Relaxed structures: Fm-3m Pd(100) on Aem2 Bi2TeO5(100)

6 cells of Pd(100) on 1 of Bi2TeO5(100), with [01-1] along [001]; the film is strained by −0.3% and −0.6% in the plane and +0.8% along its normal. The learned potential PET-MAD placed the film on the substrate, for up to three pairs of terminations. DFT then relaxed up to 6 Å on each side of the interface, with the rest of the substrate held and the rest of the film rigid, and the same atoms of each slab alone.

The interface (Bi16O40Pd36Te8), relaxed in r2SCAN+rVV10:
100
Lattice="5.4944 0 0 2.7472 8.2197 0 0 0 46.08" pbc="T T F"
O 1.599 2.393 6.635
O 7.108 5.812 6.638
Bi 5.737 4.11 7.219
Te 2.973 1.324 7.332
Te 2.977 6.899 7.33
O 4.063 2.601 8.174
O 4.079 5.635 8.176
O 2.122 0.672 8.864
O 7.615 7.555 8.857
O 6.392 4.103 9.156
Bi 2.832 4.109 10.196
Bi 5.724 1.394 10.321
Bi 5.723 6.827 10.322
O 1.771 2.643 11.373
O 7.265 5.577 11.373
O 1.351 0 11.582
O 4.098 0 11.582
O 4.518 2.643 11.791
O 4.518 5.577 11.791
Bi 2.979 1.397 12.845
Bi 2.979 6.823 12.845
Bi 5.573 4.11 12.97
O 3.633 4.11 13.991
O 4.872 0.735 14.313
O 4.872 7.485 14.313
O 1.323 2.611 14.994
O 6.817 5.608 14.994
Te 5.772 1.31 15.838
Te 5.772 6.91 15.838
Bi 2.903 4.11 15.92
O 4.426 2.386 16.585
O 4.426 5.833 16.585
O 1.679 2.386 18.1
O 7.174 5.833 18.1
Te 3.025 1.31 18.847
Bi 5.65 4.11 18.765
Te 3.025 6.91 18.847
O 4.07 2.611 19.692
O 4.07 5.608 19.692
O 2.125 0.735 20.372
O 7.62 7.485 20.372
O 6.38 4.11 20.694
Bi 2.825 4.11 21.715
Bi 5.727 1.397 21.84
Bi 5.727 6.823 21.84
O 1.771 2.643 22.894
O 7.265 5.577 22.894
O 1.351 0 23.103
O 4.098 0 23.103
O 4.524 2.632 23.283
O 4.522 5.595 23.277
Bi 2.936 1.386 24.35
Bi 2.953 6.807 24.364
Bi 5.492 4.114 24.468
O 3.445 4.177 25.3
O 4.843 7.729 25.911
O 4.801 0.463 26.062
O 1.278 2.457 26.334
O 6.725 5.742 26.335
Bi 2.656 4.144 27.223
Te 5.74 1.306 27.441
Te 5.741 6.991 27.375
O 4.361 2.596 27.726
O 4.272 5.809 27.727
Pd 1.259 0.117 29.556
Pd 4.003 0.059 29.55
Pd 1.252 2.85 29.721
Pd 6.748 5.56 29.71
Pd 3.977 2.833 29.784
Pd 3.974 5.566 29.783
Pd 2.636 1.441 31.677
Pd 5.386 1.427 31.669
Pd 2.659 4.205 31.709
Pd 5.397 4.205 31.721
Pd 2.636 6.963 31.68
Pd 5.384 6.979 31.665
Pd 1.269 0.095 33.648
Pd 4.017 0.094 33.646
Pd 1.273 2.825 33.642
Pd 4.02 2.826 33.648
Pd 4.024 5.583 33.648
Pd 6.769 5.582 33.643
Pd 2.647 1.464 35.594
Pd 5.395 1.464 35.594
Pd 2.647 4.204 35.594
Pd 5.395 4.204 35.594
Pd 2.647 6.943 35.594
Pd 5.395 6.943 35.594
Pd 1.273 0.092 37.54
Pd 4.021 0.092 37.54
Pd 1.273 2.832 37.54
Pd 4.021 2.832 37.54
Pd 4.021 5.572 37.54
Pd 6.768 5.572 37.54
Pd 2.648 1.463 39.473
Pd 5.395 1.463 39.473
Pd 2.648 4.203 39.473
Pd 5.395 4.203 39.473
Pd 2.648 6.943 39.473
Pd 5.395 6.943 39.473

The strained slab of Fm-3m Pd(100) alone (Pd36), relaxed in r2SCAN+rVV10:
36
Lattice="5.4944 0 0 2.7472 8.2197 0 0 0 23.04" pbc="T T F"
Pd 1.302 0.104 6.669
Pd 4.049 0.107 6.669
Pd 1.295 2.849 6.669
Pd 4.042 2.848 6.668
Pd 4.047 5.586 6.669
Pd 6.795 5.588 6.669
Pd 2.669 1.476 8.603
Pd 5.416 1.476 8.602
Pd 2.67 4.216 8.604
Pd 5.416 4.216 8.602
Pd 2.672 6.956 8.604
Pd 5.419 6.956 8.604
Pd 1.296 0.106 10.55
Pd 4.043 0.106 10.55
Pd 1.294 2.846 10.549
Pd 4.042 2.845 10.549
Pd 4.043 5.585 10.55
Pd 6.79 5.585 10.548
Pd 2.669 1.474 12.493
Pd 5.416 1.474 12.493
Pd 2.669 4.214 12.493
Pd 5.416 4.214 12.493
Pd 2.669 6.954 12.493
Pd 5.416 6.954 12.493
Pd 1.295 0.103 14.439
Pd 4.042 0.103 14.439
Pd 1.295 2.843 14.439
Pd 4.042 2.843 14.439
Pd 4.042 5.583 14.439
Pd 6.789 5.583 14.439
Pd 2.669 1.473 16.372
Pd 5.417 1.473 16.372
Pd 2.669 4.213 16.372
Pd 5.417 4.213 16.372
Pd 2.669 6.953 16.372
Pd 5.417 6.953 16.372
